Relaxed structures from a DFT study of SiH2F adsorbed on Co/Si-terminated CoSi(100)

They can include metastable forms and reference structures, such as a clean host or a free molecule. Learned potentials proposed many of the starting structures, and made any amorphous part.

A slab (Co48FH2Si49), relaxed in rev-vdW-DF2 with the first 48 atoms held:
100
Lattice="12.4992 0 0 -3.1248 9.3744 0 0 0 22.5" pbc="T T F"
Co 0 2.219 6
Co 6.25 2.219 6
Co 3.125 5.344 6
Co 9.374 5.344 6
Co 0 8.469 6
Co 6.25 8.469 6
Si 0.983 0 6.055
Si 7.232 0 6.055
Si 4.107 3.125 6.055
Si 10.357 3.125 6.055
Si 0.983 6.25 6.055
Si 7.232 6.25 6.055
Si 4.687 0.58 6.874
Si 10.937 0.58 6.874
Co 2.468 1.562 6.929
Co 8.718 1.562 6.929
Si 1.562 3.704 6.874
Si 7.812 3.704 6.874
Co -0.657 4.687 6.929
Co 5.593 4.687 6.929
Si -1.562 6.829 6.874
Si 4.687 6.829 6.874
Co 2.468 7.812 6.929
Co 8.718 7.812 6.929
Co 4.687 2.468 8.21
Co 10.937 2.468 8.21
Co 1.562 5.593 8.21
Co 7.812 5.593 8.21
Co -1.562 8.718 8.21
Co 4.687 8.718 8.21
Si 0.58 1.562 8.264
Si 6.829 1.562 8.264
Si 3.704 4.687 8.264
Si 9.954 4.687 8.264
Si 0.58 7.812 8.264
Si 6.829 7.812 8.264
Co 5.344 0 9.139
Co 11.594 0 9.139
Si 3.125 0.983 9.084
Si 9.374 0.983 9.084
Co 2.219 3.125 9.139
Co 8.469 3.125 9.139
Si 0 4.107 9.084
Si 6.25 4.107 9.084
Co -0.906 6.25 9.139
Co 5.344 6.25 9.139
Si 3.125 7.232 9.084
Si 9.374 7.232 9.084
Co 0.018 2.228 10.432
Co 6.264 2.219 10.424
Co 3.123 5.336 10.441
Co 9.384 5.339 10.421
Co 0.009 8.461 10.423
Co 6.26 8.461 10.424
Si 0.981 0.005 10.479
Si 4.11 3.128 10.496
Si 10.356 3.128 10.493
Si 0.983 6.24 10.511
Si 7.235 6.243 10.495
Si 4.107 9.372 10.491
Si 4.699 0.586 11.286
Si 10.941 0.559 11.303
Co 2.485 1.538 11.301
Co 8.73 1.533 11.31
Si 1.583 3.71 11.305
Si 7.825 3.695 11.304
Co -0.644 4.687 11.335
Co 5.62 4.661 11.313
Si -1.557 6.816 11.307
Si 4.696 6.816 11.301
Co 2.487 7.776 11.32
Co 8.733 7.781 11.305
Co 4.736 2.494 12.617
Co 10.965 2.463 12.598
Co 7.881 5.617 12.624
Co -1.54 8.734 12.591
Co 4.737 8.739 12.605
Co 1.633 5.63 12.741
Si 0.574 7.861 12.737
Si 0.615 1.515 12.841
Si 6.859 7.797 12.835
Si 6.863 1.549 12.857
Si 3.756 4.658 12.859
Si 9.998 4.669 12.877
Co 2.197 3.073 13.405
Co 8.471 3.073 13.401
Si 0.057 3.966 13.406
Co 5.356 6.195 13.4
Co 2.203 9.335 13.379
Co 8.463 9.306 13.42
Si 9.462 0.934 13.476
Si 3.215 0.952 13.459
Si 6.359 4.071 13.477
Co -0.845 6.17 13.509
Si 3.251 7.198 13.475
Si 9.473 7.191 13.463
Si 0.9 6.131 14.921
H -0.844 6.331 15.069
H 1.325 7.363 15.661
F 1.183 4.97 16.027

A slab (Co48FH2Si49), relaxed in rev-vdW-DF2 with the first 48 atoms held:
100
Lattice="12.4992 0 0 -3.1248 9.3744 0 0 0 22.5" pbc="T T F"
Co 0 2.219 6
Co 6.25 2.219 6
Co 3.125 5.344 6
Co 9.374 5.344 6
Co 0 8.469 6
Co 6.25 8.469 6
Si 0.983 0 6.055
Si 7.232 0 6.055
Si 4.107 3.125 6.055
Si 10.357 3.125 6.055
Si 0.983 6.25 6.055
Si 7.232 6.25 6.055
Si 4.687 0.58 6.874
Si 10.937 0.58 6.874
Co 2.468 1.562 6.929
Co 8.718 1.562 6.929
Si 1.562 3.704 6.874
Si 7.812 3.704 6.874
Co -0.657 4.687 6.929
Co 5.593 4.687 6.929
Si -1.562 6.829 6.874
Si 4.687 6.829 6.874
Co 2.468 7.812 6.929
Co 8.718 7.812 6.929
Co 4.687 2.468 8.21
Co 10.937 2.468 8.21
Co 1.562 5.593 8.21
Co 7.812 5.593 8.21
Co -1.562 8.718 8.21
Co 4.687 8.718 8.21
Si 0.58 1.562 8.264
Si 6.829 1.562 8.264
Si 3.704 4.687 8.264
Si 9.954 4.687 8.264
Si 0.58 7.812 8.264
Si 6.829 7.812 8.264
Co 5.344 0 9.139
Co 11.594 0 9.139
Si 3.125 0.983 9.084
Si 9.374 0.983 9.084
Co 2.219 3.125 9.139
Co 8.469 3.125 9.139
Si 0 4.107 9.084
Si 6.25 4.107 9.084
Co -0.906 6.25 9.139
Co 5.344 6.25 9.139
Si 3.125 7.232 9.084
Si 9.374 7.232 9.084
Co 0.019 2.231 10.431
Co 6.261 2.219 10.425
Co 3.121 5.336 10.443
Co 9.385 5.338 10.421
Co 0.009 8.46 10.422
Co 6.261 8.462 10.422
Si 0.982 0.004 10.479
Si 4.109 3.128 10.498
Si 10.356 3.127 10.491
Si 0.983 6.24 10.512
Si 7.235 6.242 10.494
Si 4.107 9.373 10.49
Si 4.696 0.585 11.287
Si 10.942 0.557 11.302
Co 2.484 1.54 11.299
Co 8.73 1.533 11.31
Si 1.584 3.714 11.31
Si 7.824 3.695 11.303
Co -0.641 4.683 11.341
Co 5.617 4.66 11.314
Si -1.556 6.812 11.311
Si 4.699 6.817 11.298
Co 2.488 7.777 11.32
Co 8.735 7.78 11.304
Co 4.734 2.494 12.62
Co 10.964 2.459 12.594
Co 7.88 5.617 12.622
Co -1.538 8.729 12.591
Co 4.741 8.741 12.603
Si 0.572 7.853 12.741
Si 0.621 1.512 12.844
Co 1.629 5.645 12.753
Si 6.863 7.799 12.836
Si 6.863 1.549 12.858
Si 3.755 4.66 12.865
Si 9.993 4.667 12.864
Co 2.198 3.078 13.407
Co 8.47 3.073 13.401
Si 0.057 3.95 13.411
Co 5.36 6.197 13.396
Co 2.206 9.33 13.372
Co 8.466 9.306 13.417
Si 3.212 0.949 13.462
Si 9.464 0.934 13.478
Si 6.36 4.071 13.477
Co -0.846 6.158 13.514
Si 3.264 7.198 13.464
Si 9.473 7.191 13.467
Si 0.872 6.025 14.958
H -0.855 6.255 15.086
F 1.306 7.371 15.784
H 1.156 4.971 15.974

A slab (Co48FH2Si49), relaxed in rev-vdW-DF2 with the first 48 atoms held:
100
Lattice="12.4992 0 0 -3.1248 9.3744 0 0 0 22.5" pbc="T T F"
Co 0 2.219 6
Co 6.25 2.219 6
Co 3.125 5.344 6
Co 9.374 5.344 6
Co 0 8.469 6
Co 6.25 8.469 6
Si 0.983 0 6.055
Si 7.232 0 6.055
Si 4.107 3.125 6.055
Si 10.357 3.125 6.055
Si 0.983 6.25 6.055
Si 7.232 6.25 6.055
Si 4.687 0.58 6.874
Si 10.937 0.58 6.874
Co 2.468 1.562 6.929
Co 8.718 1.562 6.929
Si 1.562 3.704 6.874
Si 7.812 3.704 6.874
Co -0.657 4.687 6.929
Co 5.593 4.687 6.929
Si -1.562 6.829 6.874
Si 4.687 6.829 6.874
Co 2.468 7.812 6.929
Co 8.718 7.812 6.929
Co 4.687 2.468 8.21
Co 10.937 2.468 8.21
Co 1.562 5.593 8.21
Co 7.812 5.593 8.21
Co -1.562 8.718 8.21
Co 4.687 8.718 8.21
Si 0.58 1.562 8.264
Si 6.829 1.562 8.264
Si 3.704 4.687 8.264
Si 9.954 4.687 8.264
Si 0.58 7.812 8.264
Si 6.829 7.812 8.264
Co 5.344 0 9.139
Co 11.594 0 9.139
Si 3.125 0.983 9.084
Si 9.374 0.983 9.084
Co 2.219 3.125 9.139
Co 8.469 3.125 9.139
Si 0 4.107 9.084
Si 6.25 4.107 9.084
Co -0.906 6.25 9.139
Co 5.344 6.25 9.139
Si 3.125 7.232 9.084
Si 9.374 7.232 9.084
Co -0.004 2.212 10.44
Co 6.266 2.215 10.431
Co 3.133 5.341 10.421
Co 9.385 5.352 10.44
Co 0.013 8.459 10.42
Co 6.262 8.467 10.422
Si 4.111 3.127 10.486
Si 10.356 3.127 10.507
Si 0.979 6.249 10.492
Si 7.235 6.259 10.506
Si -2.139 9.369 10.483
Si 4.106 9.372 10.485
Si 4.694 0.566 11.302
Si 10.946 0.594 11.297
Co 2.502 1.534 11.287
Co 8.744 1.551 11.29
Si 1.566 3.7 11.295
Si 7.815 3.705 11.308
Co -0.65 4.647 11.335
Co 5.611 4.661 11.305
Si -1.555 6.815 11.307
Si 4.693 6.811 11.299
Co 2.484 7.785 11.312
Co 8.714 7.829 11.357
Co 4.725 2.492 12.602
Co 1.607 5.617 12.604
Co 7.86 5.617 12.635
Co -1.51 8.73 12.598
Co 4.715 8.721 12.6
Si 0.663 1.515 12.756
Si 6.835 1.554 12.827
Co 10.991 2.445 12.768
Si 3.732 4.673 12.841
Si 0.61 7.797 12.843
Si 9.986 4.668 12.871
Si 6.862 7.781 12.875
Si 9.348 0.889 13.382
Co 2.211 3.073 13.386
Co 8.447 3.06 13.413
Co -0.915 6.208 13.413
Co 5.333 6.195 13.406
Co 2.209 9.321 13.407
Si 3.219 0.95 13.473
Si 0.106 4.088 13.487
Si 6.336 4.072 13.469
Si 3.213 7.184 13.476
Si 9.473 7.202 13.493
Co 8.472 9.337 13.525
Si 11.43 1.692 14.954
H 8.577 9.324 15.086
H 0.102 2.173 15.747
F 10.214 1.848 16.03

A slab (Co48FH2Si49), relaxed in rev-vdW-DF2 with the first 48 atoms held:
100
Lattice="12.4992 0 0 -3.1248 9.3744 0 0 0 22.5" pbc="T T F"
Co 0 2.219 6
Co 6.25 2.219 6
Co 3.125 5.344 6
Co 9.374 5.344 6
Co 0 8.469 6
Co 6.25 8.469 6
Si 0.983 0 6.055
Si 7.232 0 6.055
Si 4.107 3.125 6.055
Si 10.357 3.125 6.055
Si 0.983 6.25 6.055
Si 7.232 6.25 6.055
Si 4.687 0.58 6.874
Si 10.937 0.58 6.874
Co 2.468 1.562 6.929
Co 8.718 1.562 6.929
Si 1.562 3.704 6.874
Si 7.812 3.704 6.874
Co -0.657 4.687 6.929
Co 5.593 4.687 6.929
Si -1.562 6.829 6.874
Si 4.687 6.829 6.874
Co 2.468 7.812 6.929
Co 8.718 7.812 6.929
Co 4.687 2.468 8.21
Co 10.937 2.468 8.21
Co 1.562 5.593 8.21
Co 7.812 5.593 8.21
Co -1.562 8.718 8.21
Co 4.687 8.718 8.21
Si 0.58 1.562 8.264
Si 6.829 1.562 8.264
Si 3.704 4.687 8.264
Si 9.954 4.687 8.264
Si 0.58 7.812 8.264
Si 6.829 7.812 8.264
Co 5.344 0 9.139
Co 11.594 0 9.139
Si 3.125 0.983 9.084
Si 9.374 0.983 9.084
Co 2.219 3.125 9.139
Co 8.469 3.125 9.139
Si 0 4.107 9.084
Si 6.25 4.107 9.084
Co -0.906 6.25 9.139
Co 5.344 6.25 9.139
Si 3.125 7.232 9.084
Si 9.374 7.232 9.084
Co 0.016 2.216 10.429
Co 6.244 2.212 10.44
Co 9.383 5.34 10.421
Co 3.136 5.351 10.439
Co 0.013 8.468 10.422
Co 6.262 8.46 10.419
Si 4.106 3.124 10.511
Si 10.361 3.127 10.486
Si 7.229 6.249 10.492
Si 0.987 6.258 10.506
Si -2.144 9.371 10.483
Si 4.111 9.37 10.483
Si 4.694 0.595 11.304
Si 10.945 0.565 11.3
Co 2.493 1.55 11.292
Co 8.751 1.534 11.29
Si 1.567 3.705 11.308
Si 7.815 3.7 11.292
Co 5.599 4.648 11.332
Co -0.637 4.66 11.307
Si -1.557 6.808 11.299
Si 4.694 6.816 11.306
Co 8.733 7.783 11.311
Co 2.465 7.828 11.359
Co 10.976 2.49 12.601
Co 1.612 5.617 12.634
Co 7.859 5.617 12.604
Co -1.537 8.716 12.594
Co 4.74 8.732 12.597
Si 6.907 1.514 12.763
Si 0.588 1.556 12.826
Co 4.755 2.449 12.778
Si 9.984 4.673 12.846
Si 6.861 7.798 12.844
Si 3.738 4.668 12.876
Si 0.612 7.779 12.866
Si 3.086 0.889 13.39
Co 2.201 3.062 13.416
Co 8.464 3.07 13.378
Co -0.914 6.193 13.405
Co 5.337 6.211 13.408
Co 8.463 9.321 13.403
Si 9.473 0.945 13.47
Si 0.089 4.071 13.473
Si 6.359 4.094 13.477
Si 3.227 7.203 13.495
Si 9.465 7.184 13.479
Co 2.219 9.333 13.528
Si 5.09 1.66 14.983
H 2.282 9.322 15.099
F 6.367 2.19 15.85
H 3.991 1.793 15.985

A slab (Co48FH2Si49), relaxed in rev-vdW-DF2 with the first 48 atoms held:
100
Lattice="12.4992 0 0 -3.1248 9.3744 0 0 0 22.5" pbc="T T F"
Co 0 2.219 6
Co 6.25 2.219 6
Co 3.125 5.344 6
Co 9.374 5.344 6
Co 0 8.469 6
Co 6.25 8.469 6
Si 0.983 0 6.055
Si 7.232 0 6.055
Si 4.107 3.125 6.055
Si 10.357 3.125 6.055
Si 0.983 6.25 6.055
Si 7.232 6.25 6.055
Si 4.687 0.58 6.874
Si 10.937 0.58 6.874
Co 2.468 1.562 6.929
Co 8.718 1.562 6.929
Si 1.562 3.704 6.874
Si 7.812 3.704 6.874
Co -0.657 4.687 6.929
Co 5.593 4.687 6.929
Si -1.562 6.829 6.874
Si 4.687 6.829 6.874
Co 2.468 7.812 6.929
Co 8.718 7.812 6.929
Co 4.687 2.468 8.21
Co 10.937 2.468 8.21
Co 1.562 5.593 8.21
Co 7.812 5.593 8.21
Co -1.562 8.718 8.21
Co 4.687 8.718 8.21
Si 0.58 1.562 8.264
Si 6.829 1.562 8.264
Si 3.704 4.687 8.264
Si 9.954 4.687 8.264
Si 0.58 7.812 8.264
Si 6.829 7.812 8.264
Co 5.344 0 9.139
Co 11.594 0 9.139
Si 3.125 0.983 9.084
Si 9.374 0.983 9.084
Co 2.219 3.125 9.139
Co 8.469 3.125 9.139
Si 0 4.107 9.084
Si 6.25 4.107 9.084
Co -0.906 6.25 9.139
Co 5.344 6.25 9.139
Si 3.125 7.232 9.084
Si 9.374 7.232 9.084
Co -0.016 2.204 10.399
Co 6.262 2.216 10.434
Co 3.131 5.329 10.432
Co 9.375 5.353 10.434
Co 0.038 8.458 10.41
Co 6.256 8.468 10.425
Si -2.114 9.334 10.428
Si 4.113 3.132 10.498
Si 10.344 3.134 10.502
Si 0.988 6.237 10.493
Si 7.227 6.265 10.517
Si 4.111 9.373 10.503
Si 4.719 0.57 11.301
Si 10.91 0.591 11.305
Co 8.743 1.549 11.323
Co 2.536 1.551 11.285
Si 1.546 3.677 11.334
Si 7.808 3.708 11.313
Co -0.662 4.669 11.305
Co 5.599 4.656 11.327
Si -1.569 6.814 11.295
Si 4.691 6.806 11.313
Co 2.495 7.772 11.318
Co 8.704 7.845 11.357
Si 0.632 1.423 12.463
Co -1.491 8.718 12.543
Co 4.7 2.49 12.645
Co 1.595 5.565 12.622
Co 7.848 5.633 12.639
Co 4.749 8.731 12.62
Co 11.002 2.495 12.7
Si 0.629 7.789 12.834
Si 6.851 1.556 12.858
Si 3.68 4.599 12.9
Si 9.968 4.71 12.877
Si 6.882 7.817 12.932
Co 8.452 3.082 13.424
Co 5.317 6.187 13.411
Co -0.955 6.287 13.42
Co 2.233 9.313 13.398
Co 11.669 0.063 13.55
Si 3.241 0.877 13.464
Si 9.435 0.954 13.491
Si 6.334 4.074 13.483
Si -0.03 4.235 13.49
Si 3.222 7.177 13.48
Si 9.452 7.265 13.51
Co 1.967 2.859 13.627
Si -0.16 2.006 14.667
H 1.5 2.141 15.031
H 12.199 0.34 15.053
F -0.724 2.525 16.09
